Relaxed structures: amorphous Sn50Ge27Ga14Hf9 oxide

A learned potential made each cell by melting and quenching, and DFT then relaxed it at 0 K.

A cell of the glass, with its volume free (Ga4Ge9Hf3O64Sn17), relaxed in r2SCAN+rVV10:
97
Lattice="10.999 0 0 0 10.999 0 0 0 10.999" pbc="T T T"
O 5.028 3.888 0.029
Ge 6.746 4.034 0.364
O 4.873 6.606 0.45
O 6.704 10.786 0.628
Sn 3.492 5.159 0.671
O 8.025 8.03 0.823
O 10.815 7.848 0.891
O 4.134 1.287 0.973
O 1.563 10.375 1.069
O 1.97 6.39 1.312
Sn 1.779 8.404 1.529
O 3.85 8.936 1.478
Hf 6.74 6.683 1.74
O 10.821 1.415 1.94
O 6.791 4.566 2.043
O 9.008 10.078 2.348
Sn 9.67 8.239 2.522
O 6.247 8.627 2.48
O 3.005 4.401 2.558
Sn 7.134 10.607 2.585
Ge 4.092 1.36 2.691
O 10.522 4.44 2.668
O 7.86 1.623 2.821
O 8.472 6.566 2.829
Sn 0.864 0.137 2.991
Sn 1.262 5.306 2.985
Sn 9.811 2.593 3.103
O 5.019 6.517 3.106
Ge 4.539 8.279 3.055
O 0.514 9.186 3.05
O 4.799 2.938 3.217
O 5.302 0.182 3.306
O 2.742 8.048 3.378
O 2.586 0.984 3.491
O 0.135 6.84 3.623
Sn 6.718 2.9 3.886
O 8.554 3.681 4.231
Hf 4.186 4.841 4.275
Sn 9.226 5.631 4.421
O 0.168 2.439 4.592
O 9.401 8.274 4.579
O 2.358 5.804 4.7
O 4.814 8.972 4.7
O 7.476 10.371 4.65
O 10.259 0.101 4.755
O 6.161 4.593 4.765
Sn 1.521 7.832 4.959
O 1.664 9.88 5.231
O 5.903 1.779 5.334
Ge 9.08 9.809 5.263
O 10.603 5.054 5.636
Sn 5.75 10.729 5.675
O 8.036 6.143 5.937
Ge 10.763 1.438 5.96
O 3.821 3.759 5.972
O 5.017 6.256 5.95
Ge 4.835 7.971 6.232
O 3.967 0.389 6.535
Ge 6.568 5.353 6.481
O 3.107 8.048 6.52
Ge 2.313 10.756 6.607
O 0.653 7.376 6.716
O 1.256 1.14 6.819
O 5.906 9.098 6.948
O 9.44 1.715 7.035
O 9.072 9.807 6.979
O 6.641 0.636 7.335
Hf 5.3 2.256 7.31
O 6.488 3.789 7.303
Sn 2.79 4.486 7.519
Sn 10.657 5.673 7.494
Ga 8.413 0.342 7.718
O 0.918 4.208 7.819
O 6.447 6.313 8.077
O 1.991 9.793 8.099
Sn 2.023 7.738 8.276
O 3.773 3.079 8.424
O 3.186 6.145 8.538
O 9.105 5.197 8.603
Ge 7.814 6.227 9.113
O 0.371 6.855 9.135
O 8.58 7.862 9.33
O 5.4 1.595 9.397
O 8.121 0.012 9.53
O 2.311 1.109 9.586
O 5.683 8.827 9.746
O 10.702 9.757 9.751
Sn 1.477 10.482 10.046
Ga 10.325 8.013 10.104
O 2.542 8.499 10.243
Sn 3.677 2.325 10.317
Ga 6.867 1.166 10.374
Sn 7.455 9.299 10.387
O 2.417 3.83 10.77
O 7.355 5.639 10.769
Ga 4.367 8.302 10.803
O 7.708 2.686 10.933

A cell of the glass, with its volume free (Ga6Ge9Hf3O67Sn17), relaxed in r2SCAN+rVV10:
102
Lattice="10.8176 0 0 0 10.8176 0 0 0 10.8176" pbc="T T T"
O 10.016 0.488 0.112
O 7.661 2.013 0.13
O 1.431 2.4 0.098
Sn 4.069 10.525 0.149
O 5.167 8.811 0.259
O 8.827 8.446 0.751
Ga 3.237 2.843 0.885
Ga 10.547 7.623 0.997
O 2.389 4.578 1.101
O 2.455 7.47 1.112
Sn 6.994 9.429 1.098
O 5.107 3.348 1.167
O 7.358 4.73 1.228
O 10.001 3.537 1.292
O 4.722 6.266 1.485
O 5.429 0.287 1.616
Sn 9.191 1.614 1.557
O 2.712 10.346 1.635
Ge 2.952 6.022 2.038
O 7.954 0.042 2.243
O 10.029 6.349 2.239
Ge 2.231 8.834 2.29
O 6.305 8.333 2.499
O 0.474 8.603 2.49
Sn 5.772 4.733 2.574
Sn 8.982 4.76 2.623
O 3.233 2.256 2.694
O 10.317 0.736 3.08
O 8.443 2.905 3.241
Sn 4.973 1.31 3.283
O 3.875 4.984 3.391
O 1.701 6.091 3.361
O 7.343 5.632 3.574
O 8.943 8.282 3.72
O 3.155 8.359 3.713
O 5.918 3.137 3.817
Ga 10.548 7.256 3.823
O 0.585 3.358 3.926
Sn 8.861 10.339 3.972
Sn 2.516 3.651 4.104
Sn 7.081 7.596 4.075
O 4.151 0.011 4.643
O 9.872 5.512 4.559
Ga 10.693 1.791 4.688
O 6.405 1.033 4.774
Ge 7.507 2.476 4.799
O 5.372 6.956 4.78
Sn 2.477 7.041 5.045
O 8.883 1.26 5.138
O 7.13 9.453 5.141
O 0.678 7.847 5.334
O 1.102 0.524 5.374
O 3.143 2.412 5.454
Ge 0.1 4.713 5.726
O 1.876 5.025 5.696
Ge 2.903 0.675 5.791
O 9.614 9.706 5.759
Ga 5.626 10.583 6.074
O 7.707 3.527 6.197
O 10.538 3.059 6.27
Ga 5.413 7.299 6.524
O 2.57 9.783 6.465
O 3.464 6.888 6.79
Ge 8.17 9.377 6.808
Hf 0.529 9.781 6.828
O 7.51 7.679 6.916
O 4.265 0.837 7.12
O 5.076 9.013 7.108
O 10.229 5.417 7.291
O 7.142 10.751 7.3
O 5.736 5.817 7.565
Sn 9.11 3.457 7.698
O 1.316 8.156 7.884
O 0.905 0.472 8.051
Sn 3.307 8.785 8.11
O 9.486 9.549 8.127
O 3.668 3.282 8.229
O 9.029 1.578 8.42
Hf 3.772 5.222 8.368
Sn 7.423 6.349 8.523
Ge 4.481 1.766 8.682
O 6.146 2.558 8.809
Hf 0.328 6.674 8.762
O 1.857 5.367 9.031
O 9.123 7.22 9.019
O 7.959 4.497 9.056
Sn 7.321 0.864 9.171
O 10.61 3.393 9.159
O 3.919 7.207 9.305
O 5.397 0.229 9.379
Sn 0.17 1.43 9.525
O 2.839 9.976 9.547
Ge 9.243 8.894 9.839
O 5.027 5.081 9.978
O 7.703 9.909 10.022
O 6.762 7.073 10.224
O 0.15 8.496 10.173
O 3.752 1.673 10.37
Sn 6.535 3.706 10.502
O 10.807 6.043 10.681
Ge 5.069 7.012 10.659
Sn 0.657 4.23 10.798

A cell of the glass, with its volume free (Ga4Ge10Hf3O66Sn17), relaxed in r2SCAN+rVV10:
100
Lattice="10.615 0 0 0 10.615 0 0 0 10.615" pbc="T T T"
O 7.955 3.193 0.006
Sn 10.042 2.962 0.121
Ge 2.72 6.625 0.154
O 6.644 6.393 0.317
O 0.398 1.196 0.357
Sn 5.966 10.038 0.38
Sn 8.605 6.536 0.709
O 1.226 7.269 0.723
O 2.585 4.882 0.757
Hf 9.646 10.285 0.823
O 5.901 1.345 0.968
O 5.459 3.915 1.284
O 7.701 9.862 1.641
O 2.854 0.445 1.722
O 9.02 1.625 1.716
Sn 4.195 2.217 1.683
O 3.916 6.814 1.784
Sn 7.15 2.85 1.87
O 0.245 3.44 1.952
Sn 5.661 5.767 2.062
O 5.209 9.292 2.125
Ge 1.698 4.381 2.208
O 7.758 4.988 2.305
O 0.176 9.76 2.259
O 9.55 6.969 2.427
Ga 0.732 7.38 2.47
O 2.994 3.384 2.822
O 6.802 7.275 2.87
Ga 3.887 8.278 3.071
O 2.032 8.475 3.115
Ge 1.811 10.326 3.071
O 1.231 5.653 3.337
O 5.276 2.385 3.354
Sn 6.894 9.292 3.392
Sn 10.001 1.987 3.567
O 7.861 2.53 3.733
O 1.177 1.153 3.806
O 5.116 5.306 3.96
Sn 8.268 6.342 3.978
O 3.402 10.072 4.044
O 9.017 0.493 4.425
O 8.457 8.493 4.357
Hf 4.182 3.587 4.621
O 10.202 3.626 4.685
O 4.585 7.878 4.721
O 6.102 10.603 4.665
O 2.223 3.747 5.146
Ge 0.777 4.887 5.237
Ge 4.466 0.089 5.29
O 7.75 4.591 5.284
O 3.572 1.64 5.433
Ge 7.315 2.903 5.36
O 9.767 6.15 5.394
O 0.406 8.899 5.533
Ge 5.161 6.516 5.646
O 6.947 6.832 5.653
O 1.81 6.316 5.79
Sn 9.225 9.763 5.768
O 5.672 2.89 5.965
O 4.421 4.991 6.287
O 0.286 1.475 6.416
Ge 0.944 7.592 6.547
Sn 2.064 2.24 6.618
O 8.139 2.175 6.744
Sn 8.183 5.762 6.911
O 7.603 9.532 6.89
O 0.723 4.154 7.003
O 4.414 10.257 6.963
Ga 9.882 2.824 7.186
O 4.948 7.312 7.374
Ge 5.087 3.786 7.687
O 2.059 8.637 7.655
O 3.327 3.155 7.848
O 6.531 4.912 7.846
O 10.412 7.04 7.794
O 9.897 9.808 7.855
O 9.136 4.447 8.028
O 1.966 0.735 8.313
Sn 4.148 8.922 8.34
Ge 0.939 9.898 8.337
O 7.777 6.958 8.494
O 5.708 2.333 8.587
Sn 0.272 5.314 8.739
Sn 8.089 8.961 8.695
Sn 7.56 2.03 8.924
O 9.537 2.02 8.909
O 2.146 5.867 9.136
Hf 5.77 6.41 9.079
O 4.573 4.768 9.254
O 6.118 8.723 9.403
O 0.963 3.538 9.531
Ga 2.848 3.978 9.554
O 7.708 0.153 9.78
O 4.012 7.452 9.857
O 4.059 10.223 9.943
O 0.975 9.622 10.072
Sn 2.276 0.622 10.393
O 9.855 5.241 10.533
O 9.017 8.401 10.477
O 3.217 2.386 10.572

A cell of the glass, with its volume free (Ga6Ge9Hf3O67Sn17), relaxed in r2SCAN+rVV10:
102
Lattice="10.7532 0 0 0 10.7532 0 0 0 10.7532" pbc="T T T"
O 7.732 2.586 0.011
O 7.872 7.576 0.152
O 3.981 1.321 0.272
O 2.77 9.165 0.335
O 6.078 10.174 0.291
O 10.022 1.577 0.365
O 5.336 7.658 0.431
O 1.651 3.238 0.543
Ge 6.916 3.979 0.704
O 2.098 6.968 1.031
Sn 9.907 10.409 1.069
O 1.385 0.453 1.333
O 10.417 8.488 1.261
Sn 2.327 5.018 1.364
O 8.153 4.963 1.393
Hf 9.265 6.561 1.477
Sn 6.869 8.78 1.475
Ga 0.582 2.183 1.562
O 5.563 3.517 1.693
Sn 3.793 7.872 1.676
Ge 4.363 1.962 1.819
O 0.237 5.313 1.826
O 4.15 5.842 1.96
O 5.827 0.943 2.233
O 8.196 10.277 2.242
O 3.282 3.357 2.412
O 7.841 7.497 2.788
O 5.417 8.531 2.893
O 7.939 2.801 3.006
Ga 1.848 10.389 3.031
O 3.399 0.882 3.074
O 10.624 10.545 3.067
O 2.584 8.617 3.214
O 0.436 2.689 3.25
Ge 6.615 1.736 3.524
Ga 0.41 4.488 3.491
Hf 4.454 4.598 3.615
O 2.187 5.484 3.59
O 9.291 5.382 3.772
O 6.481 5.152 3.871
Ge 7.964 4.205 4.081
O 5.276 2.628 4.234
Sn 8.973 10.533 4.184
Sn 6.402 7.254 4.285
O 4.495 6.52 4.546
O 1.898 0.097 4.839
Sn 2.553 7.189 4.752
O 7.316 0.818 4.869
Sn 3.475 1.648 4.943
O 8.722 8.861 5.08
O 3.371 3.663 5.154
O 0.292 4.516 5.336
O 0.533 7.546 5.39
O 9.815 1.111 5.529
O 8.197 3.516 5.655
Sn 9.806 6.105 5.669
O 7.823 6.676 5.719
Ge 0.732 0.835 5.909
O 5.915 8.572 5.937
Ga 1.879 4.148 6.146
O 1.792 2.151 6.27
O 2.807 8.626 6.267
O 4.372 0.55 6.407
O 2.535 5.976 6.38
Sn 7.772 8.512 6.84
Hf 7.803 1.926 6.872
O 5.87 2.815 7.001
Ga 1.012 8.375 7.044
O 0.707 10.319 7.18
O 8.233 10.473 7.229
Sn 4.444 9.218 7.271
O 10.178 5.665 7.502
O 9.843 8.387 7.844
O 2.222 4.124 7.943
O 5.235 5.523 7.969
Sn 4.504 1.598 8.207
O 9.436 1.621 8.311
Sn 3.149 5.988 8.29
O 7.691 6.938 8.262
O 7.878 3.505 8.356
Ge 6.088 4.017 8.438
Sn 9.867 10.388 8.438
O 6.345 9.073 8.478
O 6.481 1.032 8.57
O 1.604 7.514 8.619
O 4.272 7.66 8.612
Ga 9.449 6.678 8.772
O 3.824 10.507 8.765
O 2.109 1.79 9.076
O 4.77 3.177 9.321
Ge 1.584 3.497 9.5
O 10.543 3.8 9.519
Sn 6.122 7.013 9.492
Ge 6.874 10.417 9.566
Ge 9.146 2.748 9.69
O 0.523 9.999 9.901
O 8.611 10.231 10.031
O 6.465 5.014 10.06
O 2.58 5.071 10.056
Sn 2.493 0.234 10.332
O 10.291 6.597 10.353
Sn 1.042 8.024 10.518

A cell of the glass, with its volume free (Ga4Ge9Hf3O64Sn17), relaxed in r2SCAN+rVV10:
97
Lattice="10.6835 0 0 0 10.6835 0 0 0 10.6835" pbc="T T T"
O 2.243 3.34 0.12
O 4.52 4.487 0.088
Sn 9.049 8.051 0.232
O 4.773 8.349 0.236
Ge 0.88 10.114 0.219
Hf 5.605 2.45 0.267
O 9.543 2.657 0.336
O 6.892 4.086 0.393
Ge 6.124 5.715 0.422
O 9.161 0.097 0.459
Ge 0.664 2.574 0.602
Sn 8.841 4.519 0.668
Ge 4.007 9.854 0.654
O 0.176 4.572 0.808
O 7.963 6.351 0.813
O 0.011 7.239 1.462
O 7.065 1.731 1.564
Ga 3.368 4.058 1.58
O 2.646 5.813 1.731
O 4.269 2.366 1.828
Ge 0.927 5.8 1.759
Ge 8.146 10.663 1.846
O 5.458 6.07 1.994
O 0.843 9.993 1.975
O 6.568 9.915 2.082
O 0.946 2.155 2.235
O 8.935 8.959 2.16
O 3.621 10.188 2.356
O 8.59 4.162 2.747
Sn 0.015 8.514 3.121
O 8.895 0.985 3.169
Sn 7.445 2.492 3.365
O 3.121 3.938 3.458
O 0.638 5.391 3.458
O 2.12 7.761 3.597
Ge 3.392 8.998 3.693
O 5.746 3.557 3.761
Sn 5.898 5.564 3.832
O 5.066 8.434 3.788
Ge 6.149 9.848 3.789
Hf 4.038 2.117 3.886
Hf 0.208 1.439 3.953
O 5.76 0.915 4.06
Sn 2.521 5.704 4.269
O 9.767 7.21 4.389
O 0.423 9.915 4.494
Sn 9.521 4.906 4.578
O 7.621 5.991 4.648
O 2.146 1.617 4.705
O 10.547 3.186 4.737
O 7.433 9.394 4.847
O 4.364 6.07 4.883
O 3.34 10.019 5.081
O 7.993 3.065 5.173
Ga 8.211 7.783 5.307
O 9.772 0.773 5.72
O 4.04 2.732 5.891
O 1.684 5.651 6.017
Ge 10.646 9.878 6.238
Sn 8.333 1.769 6.632
O 9.299 8.814 6.617
Sn 2.385 1.805 6.733
O 9.587 5.145 6.659
O 1.225 8.482 6.762
Ga 2.813 9.602 6.8
O 6.336 1.597 6.937
O 7.264 7.324 6.952
O 1.232 0.177 7.083
Sn 5.318 3.483 7.229
O 3.668 8.026 7.342
O 7.076 4.201 7.408
O 3.676 0.425 7.58
Sn 1.971 6.806 7.579
O 4.055 4.939 7.675
O 8.503 0.152 8.033
O 9.603 2.467 8.03
O 1.663 3.139 7.972
Ga 10.554 4.134 7.996
Sn 8.072 5.772 8.009
Sn 7.938 8.882 8.192
O 5.855 9.355 8.17
Sn 5.476 0.614 8.527
O 1.05 5.404 8.737
O 4.679 2.569 8.95
O 9.031 7.28 8.941
Sn 4.734 7.751 9.027
Sn 2.928 4.469 9.23
O 9.122 4.662 9.325
O 6.147 6.354 9.432
O 3.069 6.606 9.387
Sn 8.985 1.305 9.623
O 6.99 1.627 9.611
O 10.628 8.97 9.995
O 7.529 9.042 10.141
O 0.642 1.103 10.198
O 2.539 9.8 10.377
O 4.883 0.48 10.54

A cell of the glass, with its volume free (Ga4Ge9Hf3O64Sn17), relaxed in r2SCAN+rVV10:
97
Lattice="10.6411 0 0 0 10.6411 0 0 0 10.6411" pbc="T T T"
Sn 5.763 7.254 0.028
Sn 0.875 4.647 0.176
O 4.054 2.821 0.64
O 6.461 9.241 0.557
Ge 5.156 1.474 0.897
O 7.234 3.668 0.945
O 4.165 0.057 1.006
O 9.817 5.31 1.142
Ge 4.131 4.456 1.218
Sn 0.042 8.954 1.546
Ge 1.121 1.343 1.608
O 0.685 3.055 1.633
O 2.421 4.859 1.635
O 1.989 9.433 1.652
O 9.005 7.95 1.935
O 5.904 7.191 2.003
O 10.364 0.328 2.122
Sn 7.148 8.729 2.314
O 5.761 1.886 2.593
O 2.48 1.237 2.688
O 5.034 4.582 2.695
O 0.738 7.228 2.841
Sn 7.035 3.576 2.893
Sn 9.61 6.138 2.947
O 7.515 10.605 2.873
Ga 2.929 10.015 3.163
Sn 1.663 3.909 3.336
O 7.747 5.408 3.256
O 4.827 9.777 3.496
O 8.697 2.558 3.637
O 3.205 8.028 3.686
Sn 9.174 0.593 3.896
O 10.574 4.7 3.977
Sn 5.899 0.653 4.201
O 3.387 3.174 4.19
O 9.982 9.466 4.197
O 2.621 5.478 4.341
Ge 1.845 7.072 4.267
O 6.717 8.274 4.281
Ge 4.875 8.087 4.438
O 0.901 2.425 4.491
Ge 4.468 4.636 4.584
O 5.241 6.303 4.6
Ga 7.211 6.482 4.723
O 9.079 6.916 4.712
O 6.101 3.638 4.757
O 2.205 10.318 4.843
Sn 2.572 1.544 5.218
O 7.472 0.41 5.345
Ga 9.989 3.235 5.261
O 4.577 1.141 5.638
O 9.783 1.211 5.778
O 1.038 7.461 5.752
Sn 9.858 8.382 5.843
O 4.624 8.534 6.085
O 8.397 3.201 6.365
O 4.465 4.522 6.415
O 7.248 5.75 6.398
Ge 8.195 1.392 6.675
O 0.156 4.04 6.803
Sn 6.478 3.96 6.885
O 8.207 8.283 6.898
O 2.763 2.19 7.138
O 6.558 1.969 7.273
O 0.028 9.006 7.651
Sn 4.681 1.476 7.782
O 2.884 6.629 7.849
Ge 9.692 4.563 8.008
Hf 4.479 8.323 8.008
O 8.442 0.414 8.143
O 9.854 6.372 8.138
Hf 7.655 6.825 8.103
O 0.403 1.398 8.214
O 5.436 6.402 8.312
O 5.3 10.297 8.282
Sn 3.892 5.019 8.438
O 2.583 9.135 8.421
O 5.06 3.406 8.539
O 7.903 4.59 8.488
Sn 1.172 7.528 8.512
Ge 1.914 2.037 8.801
O 6.542 8.37 8.879
Sn 10.244 10.432 9.034
O 3.315 1.028 9.261
O 2.135 3.748 9.345
Sn 7.048 10.252 9.555
O 9.966 3.93 9.682
O 1.325 6.418 10.142
O 7.589 6.429 10.241
O 4.099 8.249 10.166
O 0.717 9.011 10.208
O 6.325 1.347 10.255
Hf 2.855 9.848 10.375
O 8.919 9.995 10.415
O 4.502 5.501 10.513
O 1.286 0.934 10.555
Ga 8.318 4.737 10.617
